Relaxed structures from a DFT study of Si on S's site in free-standing monolayer 1T-HfS2

They can include metastable forms and reference structures, such as a clean host or a free molecule. Learned potentials proposed many of the starting structures, and made any amorphous part.

A slab (Hf36S71Si), relaxed in HSE06:
108
Lattice="21.8967 0 0 -10.9484 18.9631 0 0 0 19" pbc="T T F"
S 19.928 1.078 7.865
S 18.144 4.288 7.938
S 10.88 16.767 7.919
S 1.952 1.192 7.979
S 16.372 7.407 8.025
S 14.563 10.515 8.046
S 9.071 13.534 8.035
S 12.745 13.621 8.013
S -5.444 13.689 8.031
S -7.253 16.86 7.98
S 5.516 1.091 8.144
S 16.413 1.055 8.139
S 0.069 4.25 8.113
S 14.505 4.232 8.074
S -1.793 7.41 8.075
S 12.696 7.37 8.102
S 10.886 10.494 8.129
S -3.63 10.554 8.067
S -1.771 13.713 8.141
S -3.592 16.88 8.114
S 12.792 1.04 8.202
S 9.147 1.065 8.198
S 7.259 4.209 8.249
S 10.9 4.205 8.19
S 1.85 7.375 8.232
S 9.058 7.354 8.219
S 7.253 10.507 8.242
S 0.049 10.556 8.176
S 1.867 13.719 8.23
S 0.056 16.87 8.207
S 3.7 16.868 8.246
S 3.57 4.176 8.306
S 5.424 7.344 8.283
S 3.66 10.537 8.263
S 5.483 13.707 8.258
S 7.354 16.93 8.251
Hf 0.066 0.061 9.047
Hf -1.864 3.225 9.267
Hf 9.151 15.546 9.296
Hf 16.403 3.216 9.448
Hf -3.671 6.355 9.433
Hf -7.286 12.652 9.434
Hf -9.107 15.817 9.358
Hf 14.58 6.331 9.488
Hf -5.482 9.497 9.467
Hf -1.83 9.49 9.526
Hf 12.773 9.451 9.519
Hf -3.638 12.648 9.511
Hf 11.003 12.564 9.541
Hf -5.46 15.802 9.456
Hf -7.291 18.947 9.492
Hf 7.296 0.008 9.594
Hf 10.955 0.012 9.646
Hf 18.3 0.159 9.579
Hf 12.755 3.174 9.597
Hf -0.033 6.315 9.592
Hf 10.919 6.306 9.608
Hf 9.102 9.447 9.649
Hf 0.007 12.65 9.623
Hf -1.809 15.813 9.587
Hf 14.62 0.039 9.66
Hf 5.388 3.137 9.668
Hf 9.086 3.152 9.658
Hf 3.581 6.243 9.721
Hf 7.259 6.285 9.692
Hf 5.432 9.423 9.706
Hf 1.812 9.468 9.665
Hf 7.249 12.566 9.684
Hf 3.643 12.652 9.681
Hf 1.853 15.824 9.672
Hf 5.52 15.84 9.682
Hf 1.637 3.018 9.754
S -9.184 17.88 10.728
S -7.33 14.757 10.846
S 10.94 14.792 10.841
S 18.24 2.291 10.887
S -1.917 5.247 10.869
S 16.41 5.318 10.896
S -3.685 8.433 10.91
S 14.602 8.446 10.931
S -5.496 11.6 10.904
S 12.807 11.6 10.943
S -3.683 14.748 10.948
S -5.506 17.862 10.941
S 3.608 1.975 11.045
S 14.635 2.18 11.002
S 12.793 5.297 10.998
S -0.066 8.43 11.027
S 10.976 8.433 11.024
S -1.859 11.59 10.986
S 9.169 11.594 11.034
S 7.448 14.782 10.991
S -1.831 17.899 11.04
Si -0.271 1.808 11.073
S 7.283 2.067 11.072
S 10.96 2.119 11.065
S 1.699 5.22 11.094
S 5.441 5.226 11.135
S 9.128 5.261 11.089
S 3.608 8.416 11.134
S 7.298 8.416 11.116
S 1.807 11.601 11.09
S 5.474 11.59 11.131
S -0.004 14.76 11.056
S 3.695 14.779 11.109
S 1.855 17.939 11.089
S 5.589 17.989 11.052
S 9.519 18.866 11.094

A slab (Hf36S71Si, net moment 4 μB), relaxed in HSE06:
108
Lattice="21.8967 0 0 -10.9484 18.9631 0 0 0 19" pbc="T T F"
S 1.821 1.059 7.929
S 20.077 1.059 7.927
S 0.001 4.209 7.934
S 3.734 4.264 7.923
S 18.165 4.263 7.919
S 10.949 16.761 7.913
S 5.492 1.066 7.991
S 9.13 1.064 8.026
S 12.766 1.064 8.024
S 16.405 1.065 7.985
S 7.317 4.227 8.034
S 10.948 4.224 8.038
S 14.579 4.228 8.03
S -1.842 7.384 7.993
S 1.843 7.384 7.994
S 5.494 7.383 8.034
S 16.403 7.383 8.031
S -3.66 10.535 8.026
S 0 10.538 8.007
S 3.661 10.534 8.027
S 7.307 10.529 8.036
S 14.59 10.53 8.036
S -5.479 13.685 8.023
S -1.826 13.694 8.022
S 1.827 13.694 8.022
S 5.479 13.684 8.022
S 9.126 13.673 8.025
S 12.771 13.674 8.026
S -7.299 16.838 7.987
S 7.3 16.837 7.983
S -3.646 16.855 8.003
S 0 16.859 8.021
S 3.646 16.855 8
S 9.129 7.377 8.056
S 12.767 7.377 8.055
S 10.948 10.528 8.052
Hf 1.937 3.226 9.231
Hf 19.96 3.225 9.23
Hf 10.948 18.836 9.223
Hf 16.384 3.159 9.447
Hf 0.001 6.335 9.392
Hf -1.824 9.488 9.439
Hf 1.825 9.489 9.44
Hf -9.104 15.771 9.444
Hf -5.468 15.8 9.434
Hf 5.468 15.8 9.431
Hf 9.104 15.771 9.442
Hf -7.287 18.957 9.387
Hf -3.643 18.96 9.437
Hf 3.644 18.96 9.433
Hf 7.287 18.957 9.381
Hf 10.949 -0.001 9.458
Hf 5.512 3.158 9.453
Hf 9.133 3.163 9.474
Hf 12.763 3.163 9.471
Hf 7.308 6.326 9.486
Hf 10.949 6.325 9.495
Hf 14.589 6.327 9.483
Hf -3.667 6.355 9.451
Hf 3.668 6.355 9.455
Hf 5.482 9.489 9.474
Hf 9.128 9.479 9.493
Hf 12.77 9.48 9.492
Hf 16.416 9.489 9.472
Hf -3.648 12.643 9.458
Hf 0 12.644 9.454
Hf 3.648 12.644 9.458
Hf 7.297 12.633 9.468
Hf 10.948 12.632 9.478
Hf 14.601 12.633 9.469
Hf -1.823 15.802 9.452
Hf 1.823 15.802 9.451
S 3.594 2.12 10.799
S 18.302 2.12 10.795
S -1.809 5.211 10.799
S 1.81 5.211 10.802
S -9.165 17.951 10.793
S 9.164 17.951 10.791
S 7.287 2.098 10.9
S 10.949 2.098 10.904
S 14.611 2.098 10.895
S 5.46 5.259 10.89
S 9.12 5.26 10.92
S 12.778 5.26 10.918
S 16.437 5.258 10.885
S -3.637 8.421 10.899
S 0 8.4 10.86
S 3.637 8.422 10.901
S 7.292 8.429 10.919
S 10.949 8.429 10.937
S 14.606 8.428 10.917
S -5.467 11.594 10.902
S -1.822 11.582 10.885
S 1.822 11.582 10.886
S 5.468 11.595 10.903
S 9.12 11.597 10.914
S 12.777 11.597 10.914
S -7.299 14.765 10.894
S -3.655 14.756 10.883
S 0.001 14.75 10.892
S 3.656 14.757 10.881
S 7.299 14.765 10.892
S 10.948 14.767 10.879
S -5.5 17.924 10.855
S -1.832 17.911 10.884
S 1.834 17.911 10.882
S 5.5 17.924 10.85
Si 0.001 2.102 11.087

A slab (Hf36S71Si), relaxed in HSE06:
108
Lattice="21.8967 0 0 -10.9484 18.9631 0 0 0 19" pbc="T T F"
S 1.859 1.043 7.957
S 5.492 1.055 8.016
S 9.131 1.059 8.03
S 12.772 1.06 8.029
S 16.42 1.062 8.014
S 20.086 1.076 8.006
S -0.006 4.213 8.005
S 3.668 4.215 8.024
S 7.297 4.216 8.047
S 10.938 4.22 8.043
S 14.571 4.224 8.027
S 18.172 4.266 7.983
S -1.829 7.384 8.01
S 1.829 7.369 8.036
S 12.754 7.379 8.039
S 16.395 7.395 8.02
S -3.654 10.537 8.019
S 0.006 10.535 8.024
S 3.655 10.531 8.041
S 10.936 10.531 8.043
S 14.585 10.533 8.029
S -5.47 13.685 8.016
S -1.818 13.693 8.022
S 1.834 13.695 8.029
S 5.481 13.693 8.037
S 9.121 13.693 8.04
S 12.774 13.672 8.021
S -7.282 16.841 7.997
S 10.961 16.796 7.982
S -3.637 16.854 8.016
S 0.009 16.858 8.026
S 3.656 16.858 8.024
S 7.311 16.857 8.025
S 5.465 7.367 8.055
S 9.111 7.374 8.053
S 7.295 10.532 8.051
Hf -10.905 18.922 9.336
Hf 18.25 0.013 9.444
Hf 1.836 3.142 9.387
Hf 20.007 3.219 9.366
Hf 18.231 6.341 9.447
Hf -1.831 9.486 9.447
Hf -9.108 15.797 9.44
Hf -5.464 15.793 9.44
Hf -7.28 18.945 9.437
Hf 10.953 0.001 9.464
Hf 14.601 0.006 9.451
Hf 5.469 3.144 9.475
Hf 9.118 3.159 9.475
Hf 12.766 3.165 9.469
Hf 16.404 3.173 9.454
Hf -0.013 6.329 9.458
Hf 3.639 6.314 9.49
Hf 7.291 6.314 9.487
Hf 10.939 6.322 9.482
Hf 14.584 6.331 9.463
Hf 1.823 9.48 9.462
Hf 5.472 9.477 9.484
Hf 9.119 9.48 9.487
Hf 12.767 9.485 9.473
Hf 16.415 9.486 9.458
Hf -7.299 12.641 9.458
Hf -3.648 12.641 9.455
Hf 0.004 12.642 9.458
Hf 3.653 12.643 9.47
Hf 7.302 12.642 9.478
Hf 10.951 12.641 9.468
Hf -1.817 15.8 9.452
Hf 1.831 15.804 9.459
Hf 5.481 15.809 9.456
Hf 9.131 15.804 9.47
Hf -3.64 18.958 9.452
S -9.108 17.897 10.847
S 3.636 2.084 10.87
S 7.298 2.092 10.901
S 10.947 2.102 10.903
S 14.595 2.108 10.893
S 18.241 2.119 10.86
S 1.797 5.225 10.878
S -1.85 5.295 10.864
S 5.462 5.252 10.913
S 9.118 5.262 10.917
S 12.769 5.27 10.906
S 16.414 5.277 10.888
S -3.655 8.442 10.886
S -0.009 8.427 10.889
S 3.637 8.423 10.911
S 7.292 8.425 10.919
S 10.946 8.43 10.914
S 14.594 8.433 10.901
S -5.471 11.593 10.891
S -1.823 11.588 10.887
S 1.823 11.588 10.896
S 5.472 11.591 10.91
S 9.125 11.594 10.911
S 12.776 11.593 10.902
S -7.287 14.748 10.881
S -3.644 14.749 10.884
S 0.005 14.75 10.89
S 3.657 14.756 10.894
S 7.306 14.763 10.9
S 10.962 14.757 10.89
S -5.469 17.9 10.877
S -1.821 17.904 10.891
S 1.834 17.911 10.891
S 5.487 17.921 10.883
S 9.166 17.951 10.855
Si -0.083 2.102 11.043

A slab (Hf36S71Si, charge -1, net moment 1 μB), relaxed in r2SCAN+rVV10:
108
Lattice="21.7999 0 0 -10.8999 18.8793 0 0 0 19" pbc="T T F"
S 1.812 1.035 8.005
S 5.444 1.038 7.975
S 9.084 1.043 7.962
S 12.72 1.045 7.967
S 16.362 1.04 7.99
S 19.992 1.049 8.033
S -0.01 4.2 7.995
S 3.649 4.204 7.967
S 7.273 4.193 7.957
S 10.903 4.194 7.96
S 14.532 4.193 7.97
S 18.156 4.204 7.994
S -1.813 7.342 7.982
S 1.806 7.343 7.973
S 5.45 7.349 7.958
S 9.086 7.344 7.953
S 12.72 7.343 7.96
S 16.351 7.348 7.973
S -3.631 10.49 7.971
S -0.002 10.489 7.971
S 3.63 10.492 7.964
S 7.266 10.491 7.962
S 10.903 10.49 7.961
S 14.537 10.49 7.97
S -5.448 13.636 7.972
S -1.817 13.634 7.969
S 1.818 13.636 7.968
S 5.449 13.639 7.969
S 9.081 13.635 7.975
S 12.722 13.634 7.977
S -7.265 16.785 7.987
S -3.634 16.779 7.972
S 0.001 16.78 7.967
S 3.637 16.782 7.975
S 7.267 16.794 7.993
S 10.902 16.769 8.005
Hf 3.626 0.004 9.446
Hf 7.263 0.005 9.408
Hf 10.901 0.004 9.404
Hf 14.54 0.006 9.415
Hf 1.796 3.137 9.426
Hf 5.423 3.143 9.397
Hf 9.074 3.147 9.394
Hf 12.724 3.148 9.401
Hf 16.373 3.147 9.417
Hf -3.621 6.274 9.418
Hf 0.001 6.284 9.439
Hf 3.622 6.272 9.398
Hf 7.261 6.288 9.383
Hf 10.9 6.291 9.39
Hf 14.539 6.291 9.398
Hf -5.447 9.433 9.408
Hf -1.819 9.433 9.414
Hf 1.82 9.432 9.407
Hf 5.448 9.433 9.397
Hf 9.081 9.441 9.392
Hf 12.719 9.442 9.397
Hf -7.271 12.594 9.41
Hf -3.636 12.584 9.411
Hf 0.001 12.583 9.404
Hf 3.638 12.584 9.407
Hf 7.273 12.594 9.404
Hf 10.9 12.593 9.401
Hf -5.456 15.734 9.416
Hf -1.818 15.733 9.404
Hf 1.821 15.734 9.405
Hf 5.46 15.734 9.417
Hf -9.094 15.753 9.424
Hf 9.096 15.757 9.425
Hf 0.005 0.02 9.485
Hf 18.176 0.006 9.469
Hf -1.8 3.141 9.468
S 7.277 2.1 10.835
S 10.898 2.1 10.834
S 14.517 2.098 10.847
S 5.459 5.249 10.834
S 9.083 5.247 10.828
S 12.712 5.248 10.835
S -3.637 8.403 10.85
S 3.64 8.397 10.836
S 7.27 8.387 10.83
S 10.898 8.388 10.83
S 14.529 8.39 10.841
S -5.449 11.537 10.844
S -1.814 11.542 10.845
S 1.818 11.54 10.842
S 5.45 11.533 10.837
S 9.085 11.53 10.838
S 12.715 11.531 10.842
S -3.626 14.682 10.846
S 0.001 14.684 10.841
S 3.629 14.68 10.845
S -1.812 17.83 10.841
S 1.811 17.829 10.844
S 3.671 2.096 10.865
S 18.121 2.093 10.888
S -1.824 5.29 10.883
S 1.831 5.276 10.864
S 16.339 5.251 10.853
S 0.003 8.409 10.854
S -7.255 14.671 10.853
S 7.257 14.668 10.852
S 10.901 14.669 10.859
S -9.043 17.798 10.891
S -5.43 17.824 10.857
S 5.428 17.819 10.867
S 9.051 17.792 10.895
Si 0.004 2.1 11.047

A slab (Hf36S71Si, charge -1, net moment 1 μB), relaxed in r2SCAN+rVV10:
108
Lattice="21.7999 0 0 -10.8999 18.8793 0 0 0 19" pbc="T T F"
S 9.084 1.047 7.943
S 12.716 1.044 7.933
S 16.343 1.048 7.921
S 19.96 1.047 7.911
S 10.89 4.188 7.931
S 14.523 4.19 7.912
S 18.154 4.199 7.904
S -1.796 7.34 7.929
S 9.065 7.335 7.931
S 12.703 7.339 7.904
S 16.343 7.347 7.898
S -3.623 10.49 7.908
S 0.012 10.485 7.938
S 3.631 10.483 7.948
S 7.254 10.488 7.935
S 10.887 10.487 7.907
S 14.53 10.489 7.897
S -5.44 13.638 7.905
S -1.806 13.636 7.925
S 1.824 13.635 7.938
S 5.447 13.637 7.937
S 9.077 13.645 7.917
S 12.717 13.631 7.896
S -7.247 16.795 7.917
S -3.622 16.788 7.933
S 0.007 16.783 7.936
S 3.636 16.782 7.937
S 7.265 16.783 7.927
S 10.904 16.794 7.899
S 5.456 1.049 7.957
S 1.86 1.064 7.957
S 0.024 4.197 7.997
S 3.592 4.163 8.013
S 7.252 4.187 7.958
S 1.815 7.331 7.972
S 5.428 7.327 7.963
Hf 16.37 3.155 9.346
Hf -3.623 6.274 9.334
Hf 14.535 6.294 9.332
Hf -5.448 9.434 9.333
Hf 12.715 9.444 9.332
Hf -7.27 12.596 9.332
Hf 10.903 12.599 9.335
Hf -9.091 15.767 9.322
Hf 9.106 15.765 9.349
Hf 3.628 0 9.406
Hf 7.263 0.003 9.389
Hf 10.903 0.003 9.379
Hf 14.545 0.007 9.375
Hf 18.188 0.021 9.354
Hf 0.024 0.065 9.362
Hf -1.798 3.139 9.377
Hf 5.404 3.133 9.407
Hf 9.066 3.144 9.38
Hf 12.719 3.147 9.362
Hf -0.006 6.275 9.426
Hf 3.608 6.253 9.417
Hf 7.251 6.281 9.383
Hf 10.894 6.29 9.353
Hf -1.82 9.429 9.362
Hf 1.817 9.425 9.393
Hf 5.441 9.427 9.385
Hf 9.078 9.44 9.358
Hf -3.634 12.583 9.351
Hf 0.003 12.581 9.37
Hf 3.638 12.584 9.38
Hf 7.272 12.595 9.366
Hf -5.453 15.732 9.357
Hf -1.816 15.733 9.367
Hf 1.823 15.734 9.375
Hf 5.463 15.743 9.376
Hf 1.742 3.081 9.527
S 7.283 2.089 10.829
S 10.908 2.1 10.809
S 14.536 2.107 10.797
S 18.149 2.093 10.809
S 5.455 5.242 10.845
S 9.09 5.248 10.811
S -1.858 5.278 10.818
S 12.719 5.253 10.787
S 16.34 5.253 10.779
S -3.65 8.397 10.779
S -0.014 8.412 10.828
S 3.635 8.4 10.834
S 7.273 8.394 10.812
S 10.905 8.395 10.784
S 14.529 8.394 10.771
S -5.456 11.535 10.773
S -1.823 11.539 10.796
S 1.817 11.544 10.816
S 5.459 11.543 10.811
S 9.094 11.542 10.79
S 12.717 11.538 10.772
S -7.269 14.674 10.772
S -3.631 14.674 10.794
S 0.002 14.682 10.806
S 3.639 14.686 10.812
S 7.284 14.693 10.797
S 10.909 14.687 10.776
S -9.07 17.792 10.805
S -5.433 17.804 10.818
S -1.806 17.821 10.814
S 1.822 17.831 10.811
S 5.455 17.835 10.803
S 9.098 17.852 10.802
S 3.677 2.051 10.876
S 1.801 5.271 10.879
Si -0.043 2.102 11.104

A slab (Hf36S71Si, charge -1, net moment 3 μB), relaxed in r2SCAN+rVV10:
108
Lattice="21.7999 0 0 -10.8999 18.8793 0 0 0 19" pbc="T T F"
S 1.819 1.029 7.971
S 5.465 1.04 7.985
S 9.09 1.049 8.005
S 12.711 1.049 8.01
S 16.336 1.041 8.004
S 19.973 1.039 7.993
S -0.012 4.173 7.976
S 3.708 4.228 7.95
S 7.298 4.209 7.996
S 10.904 4.209 8.019
S 14.511 4.207 8.014
S 18.109 4.216 7.989
S -1.83 7.333 8.016
S 1.821 7.336 8
S 16.343 7.346 8.037
S 5.465 7.354 8.016
S 9.094 7.357 8.032
S 12.716 7.355 8.041
S -3.642 10.482 8.026
S -0.004 10.481 8.014
S 3.639 10.485 8.015
S 7.275 10.494 8.037
S 10.904 10.5 8.047
S 14.529 10.493 8.048
S -5.457 13.626 8.036
S -1.822 13.623 8.021
S 1.816 13.625 8.019
S 5.454 13.627 8.028
S 9.087 13.638 8.05
S -7.271 16.768 8.017
S -3.634 16.771 8.01
S -0.002 16.774 8.006
S 3.63 16.773 8.012
S 7.265 16.774 8.018
S 10.897 16.771 8.028
S 12.714 13.642 8.055
Hf 1.885 3.158 9.314
Hf 3.651 0.005 9.436
Hf 7.275 -0.001 9.437
Hf 10.899 -0.002 9.448
Hf 21.796 0.002 9.41
Hf 5.464 3.143 9.423
Hf 9.086 3.148 9.447
Hf 16.335 3.139 9.448
Hf 19.919 3.147 9.371
Hf 0.005 6.284 9.429
Hf 3.649 6.294 9.442
Hf 1.818 9.433 9.445
Hf 3.622 18.877 9.444
Hf 18.145 -0.001 9.459
Hf 12.713 3.147 9.456
Hf 7.277 6.294 9.454
Hf 10.902 6.296 9.47
Hf 14.526 6.293 9.473
Hf 18.157 6.291 9.47
Hf -1.817 9.431 9.455
Hf 5.455 9.441 9.466
Hf 9.086 9.445 9.484
Hf 12.716 9.445 9.491
Hf 16.347 9.439 9.482
Hf -7.269 12.591 9.488
Hf -3.634 12.582 9.469
Hf -0.001 12.58 9.456
Hf 3.632 12.582 9.461
Hf 7.269 12.592 9.478
Hf 10.899 12.596 9.494
Hf -9.081 15.746 9.489
Hf -5.448 15.733 9.459
Hf -1.816 15.728 9.451
Hf 1.813 15.727 9.451
Hf 5.445 15.73 9.457
Hf 9.077 15.748 9.485
S 3.658 2.105 10.847
S 1.82 5.211 10.842
S 7.273 2.095 10.876
S 10.897 2.092 10.894
S 14.52 2.089 10.891
S 18.134 2.094 10.877
S -1.802 5.212 10.867
S 5.454 5.238 10.876
S 9.083 5.241 10.898
S 12.713 5.24 10.907
S 16.347 5.236 10.9
S -3.625 8.382 10.909
S 0.005 8.369 10.886
S 3.63 8.379 10.891
S 7.265 8.387 10.912
S 10.899 8.389 10.922
S 14.535 8.388 10.926
S -5.445 11.54 10.917
S -1.812 11.528 10.896
S 1.814 11.526 10.891
S 5.445 11.536 10.905
S 9.079 11.544 10.924
S 12.719 11.545 10.929
S -7.259 14.697 10.918
S -3.629 14.686 10.904
S -0.001 14.678 10.892
S 3.627 14.682 10.901
S 7.255 14.691 10.913
S 10.899 14.703 10.931
S -5.444 17.841 10.881
S -1.818 17.83 10.883
S 1.813 17.827 10.886
S 5.437 17.832 10.891
S -9.086 17.876 10.886
S 9.081 17.856 10.888
Si 0.027 2.183 11.05

A slab (Hf36S71Si, charge -1, net moment 1 μB), relaxed in HSE06:
108
Lattice="21.8967 0 0 -10.9484 18.9631 0 0 0 19" pbc="T T F"
S 5.467 1.028 7.949
S 9.127 1.042 7.939
S -0.031 4.239 7.947
S 3.648 4.213 7.916
S 7.303 4.212 7.92
S 10.951 4.214 7.933
S 1.814 7.381 7.945
S 5.468 7.38 7.93
S 9.125 7.382 7.93
S 12.775 7.383 7.943
S 1.818 0.999 7.989
S 12.783 1.046 7.952
S 16.448 1.039 7.993
S 14.597 4.215 7.951
S 18.239 4.229 7.978
S -1.832 7.385 7.96
S 16.421 7.387 7.96
S -3.649 10.541 7.965
S -0.003 10.539 7.959
S 3.646 10.543 7.951
S 7.297 10.544 7.953
S 10.95 10.546 7.958
S 14.6 10.543 7.967
S -5.473 13.696 7.975
S -1.825 13.694 7.964
S 1.828 13.698 7.963
S 5.479 13.706 7.972
S 9.125 13.708 7.988
S 12.778 13.699 7.989
S -7.298 16.846 7.99
S -3.65 16.845 7.964
S 0.005 16.851 7.958
S 3.661 16.856 7.977
S 7.31 16.876 8.016
S 10.958 16.867 8.044
S 20.098 1.048 8.08
Hf 5.44 3.154 9.344
Hf 7.288 6.314 9.349
Hf 3.642 0.003 9.43
Hf 7.295 0.004 9.386
Hf 10.95 0.004 9.384
Hf 14.607 0.01 9.405
Hf 1.777 3.126 9.363
Hf 9.114 3.16 9.359
Hf 12.781 3.162 9.374
Hf 16.447 3.164 9.398
Hf -3.642 6.306 9.398
Hf -0.004 6.305 9.389
Hf 3.631 6.291 9.357
Hf 10.945 6.319 9.363
Hf 14.601 6.321 9.378
Hf -5.471 9.478 9.398
Hf -1.825 9.475 9.4
Hf 1.824 9.473 9.388
Hf 5.469 9.474 9.375
Hf 9.119 9.482 9.376
Hf 12.774 9.484 9.386
Hf -3.651 12.64 9.406
Hf 0.002 12.641 9.394
Hf 3.654 12.64 9.397
Hf 10.95 12.65 9.406
Hf -7.302 12.651 9.411
Hf 7.306 12.651 9.404
Hf -9.132 15.827 9.439
Hf -5.479 15.803 9.416
Hf -1.824 15.804 9.394
Hf 1.832 15.806 9.399
Hf 5.488 15.807 9.422
Hf 9.143 15.831 9.447
Hf 18.262 0.011 9.498
Hf -1.802 3.167 9.463
Hf 0.023 0.042 9.553
S 3.674 2.124 10.818
S 7.3 2.118 10.793
S 10.94 2.114 10.803
S 14.577 2.117 10.825
S 1.827 5.262 10.814
S 5.474 5.264 10.786
S 9.116 5.268 10.791
S 12.763 5.271 10.806
S 16.409 5.281 10.83
S -3.653 8.439 10.832
S 0.006 8.436 10.824
S 3.652 8.415 10.803
S 7.297 8.415 10.801
S 10.942 8.42 10.808
S 14.591 8.425 10.823
S -5.469 11.585 10.837
S -1.819 11.591 10.832
S 1.827 11.586 10.825
S 5.471 11.574 10.822
S 9.122 11.573 10.83
S 12.772 11.577 10.837
S -3.636 14.747 10.838
S 0.003 14.749 10.828
S 3.643 14.742 10.837
S -5.446 17.909 10.841
S -1.818 17.914 10.82
S 1.818 17.913 10.828
S 18.191 2.126 10.88
S -1.824 5.323 10.86
S -7.278 14.732 10.856
S 7.287 14.728 10.857
S 10.954 14.729 10.871
S -9.051 17.875 10.906
S 5.445 17.901 10.871
S 9.089 17.87 10.92
Si -0.02 2.115 11.085

A slab (Hf36S71Si, charge -2), relaxed in r2SCAN+rVV10:
108
Lattice="21.7999 0 0 -10.8999 18.8793 0 0 0 19" pbc="T T F"
S 5.438 1.033 7.94
S 9.078 1.035 7.91
S 12.721 1.035 7.909
S 16.362 1.034 7.939
S 3.598 4.175 7.95
S 7.259 4.184 7.897
S 10.9 4.184 7.885
S 14.542 4.184 7.897
S -1.797 7.34 7.94
S 1.797 7.34 7.94
S 5.436 7.341 7.897
S 9.079 7.339 7.869
S 12.722 7.339 7.87
S 16.365 7.341 7.898
S -3.619 10.491 7.91
S 0 10.487 7.928
S 3.619 10.491 7.909
S 7.257 10.494 7.885
S 10.901 10.495 7.87
S 14.544 10.495 7.886
S -5.441 13.646 7.911
S -1.814 13.637 7.919
S 1.814 13.637 7.919
S 5.441 13.646 7.909
S 9.078 13.648 7.897
S 12.723 13.648 7.898
S -7.259 16.8 7.941
S -3.634 16.782 7.929
S 0 16.778 7.919
S 3.634 16.782 7.928
S 7.259 16.799 7.939
S 10.901 16.822 7.95
S 1.828 1.043 8.015
S 19.973 1.043 8.014
S 0.001 4.208 8.015
S 18.203 4.175 7.95
Hf 5.388 3.143 9.348
Hf 9.064 3.144 9.329
Hf 12.734 3.144 9.329
Hf 16.41 3.144 9.347
Hf -3.6 6.242 9.348
Hf 3.603 6.242 9.348
Hf 7.251 6.283 9.31
Hf 10.9 6.287 9.301
Hf 14.55 6.284 9.311
Hf -5.439 9.425 9.33
Hf 5.439 9.425 9.329
Hf 9.079 9.442 9.301
Hf 12.722 9.443 9.301
Hf -7.273 12.604 9.33
Hf 7.274 12.603 9.328
Hf 10.9 12.605 9.311
Hf -9.112 15.786 9.348
Hf 9.111 15.787 9.348
Hf 3.599 0.019 9.427
Hf 7.249 0.01 9.373
Hf 10.9 0.006 9.353
Hf 14.551 0.01 9.372
Hf 18.202 0.021 9.425
Hf 0.001 6.254 9.426
Hf -1.817 9.419 9.373
Hf 1.817 9.419 9.372
Hf -3.639 12.583 9.354
Hf 0 12.579 9.359
Hf 3.639 12.583 9.353
Hf -5.468 15.743 9.374
Hf -1.822 15.736 9.36
Hf 1.823 15.736 9.359
Hf 5.468 15.743 9.372
Hf 0 0.104 9.542
Hf -1.727 3.095 9.542
Hf 1.727 3.095 9.542
S 10.9 8.391 10.737
S 7.285 2.108 10.786
S 10.9 2.108 10.77
S 14.516 2.108 10.785
S 5.467 5.254 10.781
S 9.088 5.254 10.752
S 12.712 5.254 10.752
S 16.334 5.253 10.782
S -3.651 8.402 10.786
S 0.001 8.426 10.824
S 3.651 8.402 10.785
S 7.278 8.39 10.752
S 14.523 8.389 10.753
S -5.458 11.533 10.771
S -1.821 11.546 10.796
S 1.821 11.546 10.795
S 5.459 11.533 10.77
S 9.09 11.529 10.752
S 12.71 11.528 10.753
S -7.266 14.664 10.787
S -3.628 14.676 10.796
S 0 14.684 10.794
S 3.629 14.676 10.795
S 7.266 14.663 10.785
S 10.9 14.665 10.782
S -5.42 17.813 10.824
S -1.807 17.83 10.796
S 1.807 17.83 10.795
S 5.42 17.813 10.823
S 3.709 2.084 10.872
S 18.092 2.084 10.871
S -1.842 5.316 10.872
S 1.843 5.316 10.872
S -9.034 17.773 10.872
S 9.034 17.773 10.871
Si 0 2.098 11.131
